Relaxed structures from a DFT study of these cases:
- an O vacancy with added 2 H near the interface of Al2O3 on Si(001)
- an O vacancy near the interface of Al2O3 on Si(001)

They can include metastable forms and reference structures, such as a clean host or a free molecule. Learned potentials proposed many of the starting structures, and made any amorphous part.

A periodic cell (Al54H6O92Si104), relaxed in r2SCAN:
256
Lattice="10.8885 0 0 0 10.8885 0 0.0498 0.3116 31.9149" pbc="T T T"
O 1.425 4.226 0.044
O 4.006 7.078 0.106
Si 8.354 2.574 0.543
Si 0.221 5.289 0.532
Si 5.085 5.913 0.534
Si 5.984 10.422 0.492
Si 7.708 8.749 0.639
Si 10.676 0.436 0.675
Si 2.539 3.174 0.706
Si 3.023 8.244 0.72
Si 6.843 1.332 1.834
Si 1.36 6.954 1.811
Si 6.776 6.965 1.845
Si 9.539 4.16 1.873
Si 9.469 9.687 1.873
Si 1.402 1.538 1.964
Si 4.08 4.332 1.982
Si 4.29 9.67 2.002
Si 5.483 2.824 3.15
Si 2.808 0.137 3.233
Si 8.171 5.575 3.164
Si 10.889 8.301 3.171
Si 8.176 0.123 3.341
Si 10.861 2.843 3.322
Si 2.679 5.647 3.313
Si 5.511 8.257 3.377
Si 6.819 4.202 4.546
Si 4.117 1.523 4.594
Si 1.347 4.235 4.642
Si 9.521 6.944 4.56
Si 1.38 9.66 4.552
Si 9.528 1.487 4.681
Si 4.071 6.947 4.676
Si 6.848 9.631 4.705
Si 0.028 0.109 5.965
Si 5.445 0.141 5.983
Si 2.728 2.857 5.964
Si 8.151 2.871 5.981
Si 5.451 5.543 5.952
Si 10.867 5.596 5.97
Si 2.706 8.32 5.982
Si 8.205 8.266 6.013
Si 1.367 1.483 7.333
Si 6.798 1.501 7.348
Si 4.086 4.207 7.324
Si 9.515 4.229 7.34
Si 1.352 6.948 7.337
Si 6.804 6.905 7.339
Si 4.07 9.667 7.343
Si 9.561 9.651 7.342
Si 2.708 0.121 8.708
Si 8.171 0.119 8.683
Si 10.87 2.841 8.688
Si 5.429 2.862 8.696
Si 2.723 5.567 8.677
Si 8.161 5.567 8.717
Si 5.433 8.282 8.689
Si 10.895 8.302 8.709
Si 4.072 1.49 10.036
Si 1.348 4.213 10.034
Si 6.811 9.641 10.048
Si 9.495 1.485 10.072
Si 6.796 4.204 10.07
Si 4.082 6.908 10.063
Si 9.518 6.96 10.055
Si 1.345 9.652 10.087
Si 5.461 0.154 11.373
Si 2.695 2.83 11.381
Si 8.11 2.827 11.45
Si 5.478 5.58 11.444
Si 10.87 5.588 11.382
Si 2.703 8.256 11.412
Si 8.156 8.287 11.447
Si 10.833 10.997 11.44
Si 1.302 1.501 12.748
Si 4.117 4.142 12.708
Si 9.462 4.271 12.721
Si 4.115 9.649 12.663
Si 1.325 6.906 12.793
Si 6.759 1.46 12.859
Si 6.845 6.927 12.865
Si 9.465 9.655 12.854
Si 10.787 2.922 14.043
Si 2.776 5.494 14.012
Si 2.687 10.931 13.97
Si 5.479 8.399 14.098
Si 5.355 2.804 14.213
Si 10.805 8.236 14.181
Si 8.185 5.516 14.274
Si 8.097 11.01 14.282
Si 4.113 6.946 15.259
Si 1.374 4.181 15.363
Si 1.352 9.645 15.379
Si 3.882 1.372 15.457
Si 9.453 1.64 15.512
Si 6.751 4.122 15.628
Si 9.529 6.907 15.711
Si 6.726 9.655 15.715
Si 0.372 0.566 16.45
H 6.245 1.524 16.499
Si 2.054 2.258 16.553
Si 2.648 8.134 16.608
Si 5.631 5.887 16.684
Si 0.484 5.806 16.772
Si 5.396 0.374 16.932
Si 8.068 2.767 17.146
Si 7.922 8.083 17.063
O 1.544 7.021 17.174
O 6.8 6.882 17.345
H 7.581 1.417 17.772
H 4.783 5.405 17.79
O 3.598 8.725 17.77
H 0.044 0.283 17.875
O 2.209 2.36 18.21
O 0.447 5.04 18.221
O 8.495 8.759 18.415
O 8.448 3.508 18.508
O 5.378 0.521 18.647
Al 1.112 3.648 19.25
Al 1.663 0.88 19.286
O 1.551 10.057 19.281
Al 7.114 0.903 19.448
Al 3.765 8.312 19.436
O 2.561 4.693 19.56
O 5.459 7.658 19.614
O 8.86 0.615 19.669
O 0.4 2.075 19.706
Al 1.216 6.073 19.737
O 5.482 4.739 19.817
O 7.977 5.679 19.881
Al 6.309 6.204 20.023
O 2.301 7.502 20.003
Al 8.695 9.64 19.956
O 10.746 7.232 20.085
Al 7.722 3.842 20.162
O 6.679 2.349 20.297
O 6.947 10.196 20.33
Al 4.535 0.288 20.359
Al 0.914 8.805 20.357
O 2.975 1.102 20.472
Al 3.962 4.461 20.553
O 0.366 4.707 20.598
O 4.333 9.486 20.637
Al 9.899 1.635 20.664
Al 9.18 6.681 20.718
O 10.231 9.64 20.816
Al 6.046 8.756 20.976
O 8.136 8.15 21.102
O 9.148 3.177 21.186
O 4.204 3.071 21.612
O 6.159 6.652 21.783
O 5.299 0.782 21.894
O 3.456 5.522 21.986
O 10.677 0.95 22.068
Al 2.896 1.924 22.051
Al 5.92 2.546 22.056
O 6.996 4.094 22.052
Al 10.488 4.472 22.15
O 1.438 9.23 22.114
O 9.145 5.732 22.243
O 1.597 3.123 22.378
Al 10.708 10.05 22.529
Al 4.7 6.491 22.74
O 6.254 9.176 22.736
O 7.428 1.703 22.903
Al 8.258 8.476 22.901
Al 6.721 10.966 22.909
Al 8.39 3.15 22.988
Al 2.228 4.666 22.963
O 0.776 5.625 23.069
Al 7.27 5.61 23.098
O 4.032 7.995 23.241
O 10.047 8.325 23.187
O 2.253 0.909 23.327
O 8.399 10.246 23.265
Al 2.475 8.785 23.418
Al 0.505 1.851 23.504
O 10.136 3.205 23.458
O 5.344 2.759 23.961
O 5.532 5.596 23.98
Al 0.063 7.008 23.956
O 7.697 7.179 23.961
O 7.999 4.377 24.31
Al 5.028 9.206 24.273
O 10.821 10.815 24.259
O 3.041 4.156 24.421
O 5.775 10.861 24.49
O 1.513 7.858 24.582
Al 4.799 4.232 24.705
O 3.252 9.773 24.731
Al 9.197 10.502 24.847
Al 2.194 0.461 25.086
Al 5.12 1.453 25.085
O 1.094 2.078 25.285
O 10.29 6.183 25.365
Al 8.911 5.086 25.6
O 5.752 8.314 25.642
O 3.494 1.6 25.702
Al 7.44 7.702 25.652
O 8.598 9.067 25.705
Al 2.362 3.187 25.849
O 8.606 0.631 26.188
Al 2.048 8.461 26.204
O 7.751 6.114 26.444
O 1.487 10.244 26.444
O 4.527 4.359 26.482
O 1.883 4.932 26.544
O 5.919 2.039 26.561
O 9.91 4.242 26.814
O 3.513 7.451 26.754
Al 0.32 5.765 26.919
Al 3.424 5.718 27.06
Al 7.396 1.388 27.175
O 0.845 7.54 27.188
Al 5.22 8.126 27.411
Al 8.266 9.771 27.367
O 2.764 2.91 27.735
Al 4.758 2.877 27.672
O 7.287 8.305 27.677
Al 0.448 10.877 27.744
Al 9.709 2.994 27.993
O 9.976 9.739 27.96
O 7.997 2.668 28.172
Al 7.646 6.604 28.171
O 7.086 10.905 28.214
O 10.651 1.535 28.331
O 5.689 6.561 28.266
O 4.711 9.445 28.363
O 9.473 6.895 28.518
Al 10.677 8.145 28.483
O 0.55 5.241 28.685
O 4.461 1.368 28.767
O 3.347 5.295 28.842
Al 2.731 1.555 28.949
O 5.63 3.793 28.947
Al 1.939 4.207 28.875
O 1.827 10.952 28.943
Al 5.48 10.767 29.112
O 7.987 5.241 29.295
Al 5.03 5.414 29.414
Al 7.311 3.651 29.523
Al 9.841 5.421 29.616
O 9.932 3.528 29.684
O 1.671 2.704 29.892
O 0.584 8.588 29.895
Al 10.873 2.087 30.182
Al 1.415 9.954 30.382
O 5.701 10.915 30.835
O 0.398 0.439 31.029
O 5.531 5.558 31.039
O 7.535 3.16 31.144
O 10.295 6.026 31.17
H 8.171 8.678 31.168
O 2.624 9.623 31.515
H 3.411 2.852 31.551
O 9.774 1.984 31.878

A periodic cell (Al54H6O92Si104), relaxed in r2SCAN:
256
Lattice="10.8885 0 0 0 10.8885 0 0.0498 0.3116 31.9149" pbc="T T T"
O 4.035 7.105 0.094
Si 0.234 5.306 0.502
Si 5.106 5.939 0.538
Si 6 10.441 0.502
Si 8.367 2.582 0.562
Si 7.73 8.779 0.633
Si 10.684 0.433 0.692
Si 2.561 3.211 0.67
Si 3.043 8.264 0.708
Si 6.855 1.351 1.845
Si 1.373 6.976 1.787
Si 6.801 6.993 1.835
Si 1.43 1.567 1.931
Si 9.566 4.181 1.86
Si 9.478 9.705 1.889
Si 4.092 4.36 1.972
Si 4.304 9.693 1.994
Si 5.503 2.861 3.14
Si 8.203 5.609 3.145
Si 2.834 0.178 3.215
Si 0.028 8.327 3.162
Si 8.194 0.152 3.349
Si 0.006 2.871 3.303
Si 2.695 5.679 3.297
Si 5.536 8.287 3.365
Si 6.846 4.244 4.523
Si 9.546 6.978 4.548
Si 1.406 9.7 4.529
Si 4.141 1.563 4.58
Si 1.37 4.269 4.626
Si 9.557 1.526 4.667
Si 4.092 6.982 4.657
Si 6.866 9.664 4.701
Si 0.063 0.151 5.946
Si 2.759 2.901 5.947
Si 5.481 5.587 5.929
Si 5.473 0.188 5.969
Si 8.183 2.922 5.955
Si 10.896 5.637 5.953
Si 8.235 8.306 5.999
Si 2.736 8.367 5.958
Si 1.4 1.53 7.312
Si 6.831 1.558 7.321
Si 4.119 4.255 7.3
Si 9.543 4.277 7.32
Si 1.382 6.998 7.311
Si 6.83 6.951 7.318
Si 4.095 9.718 7.32
Si 9.594 9.697 7.319
Si 8.218 0.19 8.648
Si 2.762 5.627 8.644
Si 2.741 0.173 8.689
Si 0.019 2.896 8.66
Si 5.463 2.915 8.674
Si 8.192 5.62 8.694
Si 5.466 8.344 8.658
Si 0.042 8.353 8.687
Si 4.106 1.546 10.015
Si 1.387 4.274 9.996
Si 6.829 4.26 10.043
Si 4.11 6.978 10.028
Si 9.551 7.015 10.03
Si 6.85 9.721 9.994
Si 9.546 1.545 10.051
Si 1.375 9.711 10.065
Si 5.513 0.217 11.342
Si 2.724 2.893 11.349
Si 0.027 5.643 11.349
Si 10.883 0.175 11.432
Si 8.162 2.893 11.416
Si 5.514 5.658 11.395
Si 2.735 8.323 11.389
Si 8.198 8.387 11.386
Si 4.145 4.225 12.646
Si 4.159 9.716 12.627
Si 1.353 1.568 12.749
Si 9.519 4.328 12.694
Si 6.826 1.521 12.822
Si 1.345 6.978 12.765
Si 6.879 7.044 12.776
Si 9.495 9.73 12.83
Si 2.803 0.149 13.962
Si 2.791 5.552 13.964
Si 5.434 2.919 14.114
Si 10.792 2.947 14.056
Si 8.249 5.687 14.147
Si 5.507 8.458 14.065
Si 10.832 8.322 14.163
Si 8.13 0.169 14.281
Si 4.126 6.998 15.21
Si 1.402 4.237 15.318
Si 1.422 9.727 15.313
Si 4.078 1.482 15.416
Si 6.82 4.319 15.417
Si 9.437 1.679 15.57
Si 9.547 6.994 15.708
Si 6.716 9.716 15.696
Si 0.479 0.663 16.397
Si 2.188 2.338 16.47
Si 2.665 8.174 16.548
Si 5.636 5.932 16.62
Si 0.506 5.846 16.745
Si 8.306 3.336 16.933
Si 5.549 0.511 16.974
H 6.661 1.506 16.97
H 9.422 4.329 16.975
O 1.544 7.084 17.119
Si 7.866 8.134 17.062
O 6.73 6.947 17.391
H 4.835 5.298 17.688
O 3.598 8.746 17.715
H 0.355 0.313 17.858
O 2.298 2.437 18.137
O 0.549 5.082 18.216
O 7.717 3.189 18.429
O 4.969 0.409 18.483
O 8.376 8.774 18.466
Al 1.861 0.9 19.215
Al 1.217 3.639 19.199
Al 3.421 8.809 19.426
O 1.805 10.014 19.412
O 0.509 2.041 19.616
O 2.592 4.728 19.613
O 8.891 0.509 19.715
Al 1.232 6.067 19.724
O 5.513 4.779 19.848
O 7.877 5.641 19.801
O 5.319 7.799 19.816
Al 7.168 3.86 19.974
Al 6.268 6.372 20.045
O 2.25 7.556 19.997
Al 8.658 9.598 19.997
O 10.713 7.162 20.093
Al 4.75 0.695 20.227
O 3.075 1.352 20.405
O 6.11 2.149 20.356
Al 0.886 8.741 20.404
Al 10.062 1.544 20.549
Al 7.567 1.224 20.625
Al 3.971 4.527 20.621
O 0.344 4.61 20.573
Al 9.12 6.593 20.632
O 4.276 9.862 20.583
O 10.253 9.6 20.811
O 6.935 10.403 20.798
O 8.725 2.723 20.89
Al 5.762 9.018 21.004
O 8.162 8.105 21.09
O 4.143 3.247 21.829
O 6.201 6.494 21.844
O 10.712 0.896 22.023
O 6.922 3.986 22.017
O 3.447 5.613 21.999
Al 3.061 1.79 22.125
O 1.437 9.164 22.147
O 4.937 0.892 22.196
Al 10.607 4.595 22.187
O 9.128 5.622 22.153
Al 5.735 2.565 22.269
O 1.676 3.058 22.43
Al 10.745 10.011 22.541
O 7.375 1.547 22.61
Al 8.365 3.1 22.765
Al 4.735 6.486 22.792
O 6.005 9.122 22.779
Al 8.309 8.371 22.871
Al 6.572 10.837 22.938
Al 2.343 4.597 22.969
O 10.107 3.16 23.136
Al 7.244 5.536 23.077
O 0.866 5.611 23.113
O 10.067 8.259 23.182
O 2.186 0.811 23.319
O 8.256 10.118 23.327
Al 0.567 1.873 23.388
O 3.964 7.905 23.367
Al 2.452 8.753 23.474
O 7.708 7.112 23.945
O 5.551 5.547 24.031
Al 0.093 6.988 24.005
O 5.473 2.738 24.119
O 8.048 4.277 24.221
O 10.741 10.733 24.246
Al 4.959 9.156 24.355
O 3.099 4.119 24.464
O 1.482 7.86 24.648
O 5.775 10.807 24.593
Al 4.834 4.214 24.816
O 3.22 9.753 24.788
Al 9.136 10.407 24.861
Al 2.118 0.436 25.084
Al 5.078 1.388 25.168
O 1.039 2.1 25.208
O 10.27 6.118 25.354
Al 8.884 5.016 25.566
Al 7.417 7.632 25.633
O 3.427 1.575 25.686
O 5.734 8.243 25.674
O 8.59 8.973 25.753
Al 2.319 3.169 25.85
O 8.544 0.559 26.189
Al 2.025 8.444 26.261
O 7.715 6.037 26.419
O 1.862 4.917 26.523
O 1.421 10.232 26.451
O 5.852 1.965 26.65
O 4.519 4.331 26.569
O 9.875 4.178 26.791
O 3.484 7.423 26.803
Al 0.291 5.723 26.929
Al 3.387 5.688 27.109
Al 7.358 1.321 27.206
O 0.816 7.503 27.214
Al 5.21 8.073 27.45
Al 8.225 9.695 27.4
Al 4.712 2.838 27.746
O 7.247 8.234 27.717
O 2.708 2.871 27.755
Al 0.388 10.829 27.768
Al 9.673 2.952 27.994
O 9.93 9.685 28.001
O 7.962 2.618 28.181
Al 7.615 6.53 28.157
O 7.058 10.841 28.246
O 10.608 1.493 28.336
O 5.653 6.487 28.266
O 4.687 9.401 28.385
O 9.455 6.822 28.482
Al 10.641 8.091 28.511
O 0.524 5.175 28.68
O 4.397 1.318 28.804
Al 1.907 4.154 28.949
O 3.31 5.245 28.89
O 1.774 10.894 28.948
Al 2.67 1.499 28.964
O 5.596 3.738 29.013
Al 5.444 10.728 29.141
O 7.963 5.187 29.288
Al 5.004 5.371 29.45
Al 7.289 3.602 29.544
Al 9.812 5.371 29.613
O 9.898 3.487 29.682
O 1.626 2.64 29.926
O 0.553 8.53 29.924
Al 10.822 2.041 30.2
Al 1.374 9.908 30.398
O 5.703 10.922 30.847
O 0.355 0.392 31.035
O 5.549 5.566 31.05
O 10.283 6.013 31.144
O 7.537 3.146 31.165
H 8.198 8.722 31.159
H 3.442 2.917 31.505
O 2.631 9.626 31.489
O 9.782 1.982 31.886
O 1.502 4.574 31.904

A periodic cell (Al54H6O92Si104), relaxed in r2SCAN:
256
Lattice="10.8885 0 0 0 10.8885 0 0.0498 0.3116 31.9149" pbc="T T T"
O 1.472 4.267 0.007
O 4.051 7.103 0.095
Si 8.373 2.583 0.548
Si 0.248 5.303 0.511
Si 5.12 5.929 0.524
Si 6.014 10.433 0.489
Si 7.752 8.771 0.621
Si 10.701 0.435 0.677
Si 2.579 3.203 0.665
Si 3.054 8.263 0.697
Si 6.877 1.339 1.837
Si 1.397 6.968 1.79
Si 6.826 6.978 1.819
Si 1.45 1.557 1.927
Si 9.585 4.166 1.861
Si 9.505 9.696 1.876
Si 4.118 4.346 1.967
Si 4.325 9.681 1.989
Si 5.532 2.847 3.137
Si 8.228 5.597 3.142
Si 2.861 0.167 3.212
Si 0.055 8.319 3.159
Si 8.224 0.14 3.338
Si 0.032 2.858 3.301
Si 2.725 5.667 3.293
Si 5.564 8.271 3.353
Si 6.882 4.224 4.522
Si 9.582 6.96 4.544
Si 1.442 9.682 4.529
Si 4.177 1.543 4.58
Si 1.406 4.251 4.623
Si 9.593 1.504 4.663
Si 4.131 6.962 4.653
Si 6.902 9.642 4.688
Si 0.101 0.132 5.945
Si 2.796 2.882 5.947
Si 5.521 5.566 5.928
Si 5.515 0.161 5.965
Si 8.224 2.899 5.955
Si 0.048 5.617 5.95
Si 2.778 8.346 5.956
Si 8.273 8.288 5.993
Si 1.444 1.504 7.312
Si 6.883 1.522 7.32
Si 4.165 4.23 7.301
Si 9.593 4.249 7.32
Si 6.878 6.926 7.315
Si 1.432 6.969 7.311
Si 4.144 9.689 7.322
Si 9.64 9.67 7.316
Si 2.791 0.147 8.688
Si 8.274 0.156 8.658
Si 0.072 2.87 8.667
Si 5.512 2.878 8.665
Si 2.812 5.598 8.652
Si 8.243 5.594 8.69
Si 0.094 8.327 8.68
Si 5.518 8.312 8.662
Si 4.157 1.517 10.016
Si 1.449 4.237 10.011
Si 6.888 4.215 10.027
Si 4.171 6.941 10.039
Si 9.614 6.982 10.022
Si 6.906 9.682 10.002
Si 9.613 1.508 10.062
Si 1.434 9.674 10.062
Si 5.563 0.184 11.339
Si 0.091 5.617 11.349
Si 0.084 0.146 11.445
Si 2.791 2.857 11.374
Si 8.22 2.861 11.411
Si 5.569 5.586 11.391
Si 2.797 8.294 11.393
Si 8.263 8.34 11.387
Si 4.213 9.696 12.639
Si 4.212 4.176 12.692
Si 9.593 4.282 12.683
Si 1.456 1.519 12.795
Si 6.862 1.503 12.809
Si 1.426 6.936 12.767
Si 6.962 6.943 12.75
Si 9.58 9.684 12.816
Si 10.881 2.925 14.049
Si 2.861 5.514 13.999
Si 5.558 8.35 13.986
Si 2.915 11.003 14.062
Si 8.218 0.182 14.219
Si 5.499 2.866 14.182
Si 8.323 5.601 14.16
Si 0.042 8.289 14.152
Si 4.196 6.972 15.244
Si 1.492 4.168 15.354
Si 1.481 9.695 15.357
Si 9.516 1.658 15.534
Si 6.892 4.254 15.484
Si 6.954 9.514 15.483
Si 4.178 1.462 15.581
Si 9.674 6.91 15.649
Si 0.499 0.618 16.417
H 5.991 10.199 16.535
Si 2.217 2.281 16.581
Si 5.739 5.92 16.637
Si 2.721 8.151 16.592
Si 0.59 5.792 16.743
Si 8.383 3.222 16.988
Si 8.063 8.053 16.99
H 9.431 4.261 17.135
O 1.621 7.026 17.098
O 6.885 6.929 17.305
Si 5.45 0.739 17.513
H 0.195 0.302 17.839
H 4.969 5.341 17.758
O 3.63 8.67 17.798
O 2.221 2.391 18.245
O 0.532 5.075 18.217
O 8.576 8.777 18.327
O 7.841 2.879 18.512
O 4.43 0.477 18.733
Al 1.662 0.858 19.303
Al 7.219 1.137 19.265
Al 1.112 3.633 19.265
O 1.499 10.029 19.3
Al 3.684 8.32 19.481
O 8.877 0.609 19.572
O 0.362 2.068 19.67
O 2.529 4.679 19.674
O 5.381 7.61 19.674
O 7.905 5.548 19.828
Al 1.155 6.054 19.785
O 5.485 4.653 19.889
Al 8.622 9.669 19.87
O 2.219 7.492 20.026
Al 6.266 6.179 20.079
O 10.665 7.201 20.094
O 6.862 10.248 20.121
Al 7.403 3.752 20.235
O 6.451 2.196 20.428
Al 0.82 8.793 20.364
Al 4.353 0.295 20.511
Al 9.863 1.621 20.634
Al 3.938 4.423 20.641
O 0.241 4.672 20.561
O 2.771 1.073 20.663
Al 9.099 6.596 20.683
O 4.26 9.459 20.707
O 10.125 9.617 20.811
Al 6.002 8.86 20.877
O 8.026 8.107 21.018
O 8.977 3.091 21.133
O 4.102 3.035 21.709
O 6.145 6.513 21.838
O 3.43 5.516 22.046
O 5.163 0.698 22.054
O 10.602 0.935 22.059
Al 2.723 1.973 22.146
O 6.881 4.009 22.104
O 1.345 9.225 22.129
Al 5.795 2.448 22.177
Al 10.463 4.433 22.164
O 9.066 5.666 22.222
O 1.462 3.197 22.403
Al 10.597 10.035 22.519
O 6.216 9.14 22.681
Al 4.682 6.482 22.791
Al 8.154 8.434 22.842
O 7.342 1.653 22.995
Al 8.306 3.101 22.968
Al 2.172 4.692 23.011
Al 6.646 10.923 22.965
O 0.712 5.647 23.053
Al 7.207 5.557 23.119
O 9.954 8.302 23.168
O 3.975 7.976 23.275
O 8.325 10.199 23.261
O 2.107 0.949 23.411
O 10.041 3.16 23.446
Al 2.41 8.78 23.413
Al 0.357 1.773 23.584
O 5.266 2.717 24.032
Al 10.875 7.014 23.954
O 7.64 7.151 23.955
O 5.47 5.574 24.052
O 7.945 4.343 24.319
Al 4.951 9.179 24.298
O 10.695 10.836 24.261
O 2.971 4.112 24.45
O 1.442 7.859 24.584
O 5.738 10.798 24.563
Al 4.729 4.203 24.749
O 3.188 9.782 24.718
Al 9.09 10.47 24.853
Al 2.131 0.451 25.137
Al 5.056 1.397 25.14
O 0.993 2.058 25.376
O 10.238 6.159 25.36
Al 8.857 5.064 25.6
Al 7.382 7.672 25.639
O 5.691 8.276 25.652
O 8.534 9.035 25.728
O 3.426 1.572 25.754
Al 2.282 3.17 25.89
O 8.535 0.598 26.208
Al 1.974 8.431 26.215
O 1.41 10.21 26.445
O 4.464 4.336 26.522
O 1.833 4.929 26.549
O 7.706 6.101 26.451
O 5.856 2.006 26.603
O 9.857 4.231 26.823
O 3.447 7.44 26.772
Al 0.265 5.743 26.921
Al 3.369 5.706 27.09
Al 7.342 1.368 27.203
O 0.775 7.518 27.195
Al 5.173 8.109 27.427
Al 8.205 9.746 27.387
Al 4.699 2.859 27.704
O 7.218 8.289 27.707
Al 0.381 10.864 27.746
O 2.699 2.907 27.771
Al 9.661 2.984 28.003
O 9.917 9.721 27.983
O 7.95 2.654 28.189
Al 7.595 6.589 28.178
O 7.036 10.886 28.241
O 5.628 6.532 28.262
O 10.591 1.518 28.35
O 4.658 9.429 28.38
O 9.416 6.888 28.541
Al 10.625 8.13 28.5
O 0.502 5.226 28.692
O 4.399 1.351 28.796
Al 1.886 4.196 28.931
O 3.294 5.284 28.877
O 1.775 10.935 28.929
Al 2.671 1.54 28.966
O 5.581 3.769 28.977
Al 5.431 10.753 29.128
O 7.942 5.225 29.3
Al 4.987 5.396 29.426
Al 7.267 3.638 29.541
Al 9.795 5.411 29.624
O 9.892 3.517 29.694
O 1.62 2.68 29.929
O 0.564 8.561 29.901
Al 10.823 2.065 30.188
Al 1.395 9.931 30.372
O 5.698 10.921 30.842
O 0.379 0.411 31.028
O 5.54 5.557 31.032
O 7.531 3.161 31.162
O 10.286 6.022 31.168
H 8.224 8.713 31.15
H 3.455 2.907 31.5
O 2.634 9.626 31.485
O 9.785 1.981 31.882
